Relaxed structures from a DFT study of CHCHCHCC adsorbed on Si-terminated NbSi2(10-12)

They can include metastable forms and reference structures, such as a clean host or a free molecule. Learned potentials proposed many of the starting structures, and made any amorphous part.

A slab (C5H3Nb27Si60), relaxed in rev-vdW-DF2 with the first 45 atoms held:
95
Lattice="14.3393 0 0 -4.658 10.7008 0 0 0 22.5" pbc="T T F"
Si 10.837 1.617 6
Si 6.56 2.243 6.037
Si -0.275 5.184 6
Si 9.787 5.81 6.037
Si 2.952 8.751 6
Si -1.325 9.377 6.037
Si 13.782 0.504 6.487
Si 2.67 4.071 6.487
Si 5.897 7.638 6.487
Nb 8.364 0.541 6.881
Si 4.105 1.081 6.863
Nb 11.592 4.108 6.881
Si 7.332 4.648 6.863
Nb 0.479 7.674 6.881
Si 10.559 8.215 6.863
Nb 0.284 2.986 7.313
Nb 3.511 6.553 7.313
Nb 6.738 10.12 7.313
Nb 1.702 0.082 7.744
Nb 4.929 3.648 7.744
Nb 8.156 7.215 7.744
Si 9.119 3.031 7.763
Si -1.993 6.598 7.763
Si 1.234 10.165 7.763
Si 12.238 1.901 8.138
Si 1.126 5.468 8.138
Si 4.353 9.035 8.138
Si 6.803 2.023 8.588
Si 2.526 2.649 8.626
Si 10.03 5.59 8.588
Si 5.753 6.216 8.626
Si -1.082 9.157 8.588
Si 8.981 9.783 8.626
Si 9.748 0.911 9.076
Si -1.364 4.478 9.076
Si 1.863 8.045 9.076
Nb 4.331 0.947 9.47
Si 0.071 1.487 9.451
Nb 7.558 4.514 9.47
Si 3.298 5.054 9.451
Nb 10.785 8.081 9.47
Si 6.525 8.621 9.451
Nb 10.589 3.393 9.901
Nb -0.523 6.96 9.901
Nb 2.704 10.526 9.901
Nb 11.994 0.491 10.313
Si 5.088 3.441 10.322
Nb 0.893 4.046 10.335
Si 8.316 7.019 10.318
Nb 4.122 7.63 10.324
Si -2.818 10.551 10.304
Si 11.466 5.874 10.707
Si 0.343 9.427 10.704
Si 8.234 2.271 10.77
Si 2.772 2.415 11.132
Si 12.833 3.038 11.167
Si 5.992 6.053 11.202
Si 1.752 6.589 11.187
Si 4.94 10.217 11.19
Si 9.18 9.574 11.253
Si 5.758 1.294 11.608
Si 8.98 4.949 11.622
Si -2.182 8.454 11.716
Nb 0.307 1.37 12.05
Nb 6.759 8.544 12.032
Si 10.432 1.94 12.192
Nb 3.622 4.836 12.162
Si -0.661 5.484 12.183
Si 2.608 8.989 12.218
Nb 3.328 0.172 12.359
Nb 6.595 3.854 12.424
Nb 9.816 7.347 12.404
Nb 0.094 7.961 12.841
Si 12.256 0.299 12.941
Nb 11.195 4.464 12.85
Si 1.173 3.78 13.016
Si 4.43 7.306 12.97
Nb 7.894 0.931 13.059
Si 7.489 6.266 13.185
Si -3.707 9.746 13.221
Si 3.173 2.451 13.514
Si 0.943 10.325 13.455
Si 12.974 2.755 13.584
Si 1.669 6.119 13.606
Si -2.185 6.85 13.606
Si 4.883 9.686 13.564
C 4.779 3.521 13.664
Si 8.896 3.492 13.699
C 5.893 2.932 14.2
C 6.264 1.856 15.035
C 8.772 2.163 14.977
C 7.603 1.557 15.449
H 9.71 1.814 15.42
H 5.476 1.325 15.588
H 7.692 0.767 16.201

A slab (C5H3Nb27Si60), relaxed in rev-vdW-DF2 with the first 45 atoms held:
95
Lattice="14.3393 0 0 -4.658 10.7008 0 0 0 22.5" pbc="T T F"
Si 10.837 1.617 6
Si 6.56 2.243 6.037
Si -0.275 5.184 6
Si 9.787 5.81 6.037
Si 2.952 8.751 6
Si -1.325 9.377 6.037
Si 13.782 0.504 6.487
Si 2.67 4.071 6.487
Si 5.897 7.638 6.487
Nb 8.364 0.541 6.881
Si 4.105 1.081 6.863
Nb 11.592 4.108 6.881
Si 7.332 4.648 6.863
Nb 0.479 7.674 6.881
Si 10.559 8.215 6.863
Nb 0.284 2.986 7.313
Nb 3.511 6.553 7.313
Nb 6.738 10.12 7.313
Nb 1.702 0.082 7.744
Nb 4.929 3.648 7.744
Nb 8.156 7.215 7.744
Si 9.119 3.031 7.763
Si -1.993 6.598 7.763
Si 1.234 10.165 7.763
Si 12.238 1.901 8.138
Si 1.126 5.468 8.138
Si 4.353 9.035 8.138
Si 6.803 2.023 8.588
Si 2.526 2.649 8.626
Si 10.03 5.59 8.588
Si 5.753 6.216 8.626
Si -1.082 9.157 8.588
Si 8.981 9.783 8.626
Si 9.748 0.911 9.076
Si -1.364 4.478 9.076
Si 1.863 8.045 9.076
Nb 4.331 0.947 9.47
Si 0.071 1.487 9.451
Nb 7.558 4.514 9.47
Si 3.298 5.054 9.451
Nb 10.785 8.081 9.47
Si 6.525 8.621 9.451
Nb 10.589 3.393 9.901
Nb -0.523 6.96 9.901
Nb 2.704 10.526 9.901
Nb 12.017 0.484 10.316
Si 5.088 3.426 10.309
Nb 0.889 4.058 10.309
Nb 4.11 7.623 10.317
Si -2.79 10.562 10.315
Si 8.323 7.016 10.35
Si 8.213 2.299 10.693
Si 11.454 5.863 10.698
Si 0.33 9.431 10.703
Si 2.71 2.412 11.242
Si 12.828 3.062 11.171
Si 1.713 6.625 11.171
Si 4.946 10.17 11.198
Si 5.957 6.013 11.269
Si 9.219 9.559 11.282
Si 5.692 1.328 11.722
Si 8.953 4.869 11.671
Si -2.191 8.455 11.731
Nb 0.278 1.386 12.04
Nb 3.527 4.928 12.013
Si -0.638 5.427 12.146
Nb 6.795 8.545 12.081
Si 10.398 1.97 12.156
Si 2.547 9.061 12.212
Nb 3.36 0.194 12.402
Nb 6.567 3.754 12.396
Nb 9.832 7.29 12.495
Nb 7.965 0.906 12.833
Si 12.104 0.368 12.938
Nb 11.185 4.452 12.851
Nb 0.077 8.007 12.853
Si 1.182 3.796 12.952
Si 4.081 7.311 12.998
Si 4.162 2.627 13.209
Si 7.419 6.116 13.284
Si -3.647 9.912 13.254
Si 12.86 2.68 13.594
Si 8.887 3.327 13.622
Si 1.717 6.159 13.585
Si -2.103 6.747 13.57
Si 1.029 10.436 13.607
Si 5.135 10.046 13.742
C 5.407 8.184 13.944
C 6.702 7.63 14.204
C 7.775 8.481 14.538
C 10.306 8.61 14.511
C 9.111 7.91 14.749
H 7.564 9.437 15.036
H -3.161 8.313 15.111
H 9.155 7.085 15.474

A slab (C5H3Nb27Si60), relaxed in rev-vdW-DF2 with the first 45 atoms held:
95
Lattice="14.3393 0 0 -4.658 10.7008 0 0 0 22.5" pbc="T T F"
Si 10.837 1.617 6
Si 6.56 2.243 6.037
Si -0.275 5.184 6
Si 9.787 5.81 6.037
Si 2.952 8.751 6
Si -1.325 9.377 6.037
Si 13.782 0.504 6.487
Si 2.67 4.071 6.487
Si 5.897 7.638 6.487
Nb 8.364 0.541 6.881
Si 4.105 1.081 6.863
Nb 11.592 4.108 6.881
Si 7.332 4.648 6.863
Nb 0.479 7.674 6.881
Si 10.559 8.215 6.863
Nb 0.284 2.986 7.313
Nb 3.511 6.553 7.313
Nb 6.738 10.12 7.313
Nb 1.702 0.082 7.744
Nb 4.929 3.648 7.744
Nb 8.156 7.215 7.744
Si 9.119 3.031 7.763
Si -1.993 6.598 7.763
Si 1.234 10.165 7.763
Si 12.238 1.901 8.138
Si 1.126 5.468 8.138
Si 4.353 9.035 8.138
Si 6.803 2.023 8.588
Si 2.526 2.649 8.626
Si 10.03 5.59 8.588
Si 5.753 6.216 8.626
Si -1.082 9.157 8.588
Si 8.981 9.783 8.626
Si 9.748 0.911 9.076
Si -1.364 4.478 9.076
Si 1.863 8.045 9.076
Nb 4.331 0.947 9.47
Si 0.071 1.487 9.451
Nb 7.558 4.514 9.47
Si 3.298 5.054 9.451
Nb 10.785 8.081 9.47
Si 6.525 8.621 9.451
Nb 10.589 3.393 9.901
Nb -0.523 6.96 9.901
Nb 2.704 10.526 9.901
Nb 12.002 0.492 10.306
Si 5.092 3.444 10.334
Nb 0.899 4.067 10.324
Si 8.325 6.995 10.32
Nb 4.124 7.622 10.306
Si -2.798 10.56 10.32
Si 8.233 2.302 10.692
Si 11.442 5.867 10.713
Si 0.329 9.438 10.702
Si 12.831 3.069 11.176
Si 5.951 5.966 11.248
Si 1.707 6.626 11.208
Si 4.947 10.196 11.165
Si 2.74 2.453 11.315
Si 9.165 9.551 11.254
Si 5.725 1.304 11.665
Si -2.195 8.47 11.727
Si 8.9 4.903 11.782
Nb 0.304 1.367 12.028
Nb 3.525 4.969 12.01
Nb 6.728 8.507 12.05
Si 10.48 1.878 12.164
Si -0.652 5.484 12.231
Si 2.543 9.088 12.169
Nb 3.337 0.202 12.411
Nb 6.626 3.721 12.443
Nb 9.802 7.331 12.421
Nb 7.959 0.893 12.847
Nb 0.085 8.048 12.847
Si 12.27 0.222 12.946
Nb 11.193 4.449 12.867
Si 4.275 7.461 12.947
Si 0.978 3.757 12.975
Si 7.332 6.269 13.239
Si -3.712 9.768 13.217
Si 4.271 2.68 13.313
Si 12.815 2.581 13.581
Si 8.991 3.19 13.593
Si -2.187 6.868 13.601
Si 4.962 9.806 13.585
Si 1.018 10.463 13.617
Si 1.969 6.5 13.741
C 2.293 4.649 13.956
C 3.578 4.141 14.31
C 6.793 4.967 14.486
H 7.746 4.864 15.046
C 4.372 4.771 15.352
C 5.714 5.024 15.458
H 3.776 5.034 16.236
H 6.03 5.33 16.464

A slab (C5H3Nb27Si60), relaxed in rev-vdW-DF2 with the first 45 atoms held:
95
Lattice="14.3393 0 0 -4.658 10.7008 0 0 0 22.5" pbc="T T F"
Si 10.837 1.617 6
Si 6.56 2.243 6.037
Si -0.275 5.184 6
Si 9.787 5.81 6.037
Si 2.952 8.751 6
Si -1.325 9.377 6.037
Si 13.782 0.504 6.487
Si 2.67 4.071 6.487
Si 5.897 7.638 6.487
Nb 8.364 0.541 6.881
Si 4.105 1.081 6.863
Nb 11.592 4.108 6.881
Si 7.332 4.648 6.863
Nb 0.479 7.674 6.881
Si 10.559 8.215 6.863
Nb 0.284 2.986 7.313
Nb 3.511 6.553 7.313
Nb 6.738 10.12 7.313
Nb 1.702 0.082 7.744
Nb 4.929 3.648 7.744
Nb 8.156 7.215 7.744
Si 9.119 3.031 7.763
Si -1.993 6.598 7.763
Si 1.234 10.165 7.763
Si 12.238 1.901 8.138
Si 1.126 5.468 8.138
Si 4.353 9.035 8.138
Si 6.803 2.023 8.588
Si 2.526 2.649 8.626
Si 10.03 5.59 8.588
Si 5.753 6.216 8.626
Si -1.082 9.157 8.588
Si 8.981 9.783 8.626
Si 9.748 0.911 9.076
Si -1.364 4.478 9.076
Si 1.863 8.045 9.076
Nb 4.331 0.947 9.47
Si 0.071 1.487 9.451
Nb 7.558 4.514 9.47
Si 3.298 5.054 9.451
Nb 10.785 8.081 9.47
Si 6.525 8.621 9.451
Nb 10.589 3.393 9.901
Nb -0.523 6.96 9.901
Nb 2.704 10.526 9.901
Nb 12.023 0.48 10.304
Si 5.083 3.43 10.338
Nb 0.886 4.061 10.318
Si 8.323 7.011 10.322
Nb 4.118 7.622 10.305
Si -2.804 10.566 10.324
Si 8.219 2.291 10.69
Si 11.442 5.852 10.749
Si 0.344 9.446 10.699
Si 12.846 3.053 11.193
Si 1.719 6.626 11.17
Si 4.951 10.182 11.163
Si 2.728 2.437 11.252
Si 5.964 5.996 11.263
Si 9.218 9.54 11.253
Si 8.908 4.901 11.64
Si -2.122 8.466 11.592
Si 5.704 1.353 11.712
Nb 0.306 1.356 12.046
Nb 3.525 4.954 12.046
Nb 6.76 8.524 12.008
Si 10.56 1.799 12.164
Si -0.68 5.501 12.209
Si 2.572 9.007 12.193
Nb 3.368 0.213 12.401
Nb 6.597 3.78 12.489
Nb 9.811 7.294 12.516
Nb 7.97 0.822 12.824
Si 1.145 3.789 12.936
Nb 11.126 4.449 12.925
Si 4.368 7.333 12.94
Nb 0.083 8.045 12.856
Si 12.311 0.182 12.97
Si 4.168 2.631 13.235
Si 7.451 6.441 13.274
Si -3.65 9.805 13.274
Si 8.932 3.105 13.369
Si 12.807 2.592 13.602
Si 1.729 6.221 13.566
Si 4.886 9.665 13.572
Si 1.06 10.431 13.584
Si -2.238 7.793 13.944
C 11.088 6.299 14.187
C 9.803 5.872 14.321
C 6.889 5.18 14.481
C 9.338 4.623 14.874
H 5.893 5.151 14.93
C 7.882 4.312 14.982
H 7.627 3.563 15.738
H 9.95 4.186 15.673
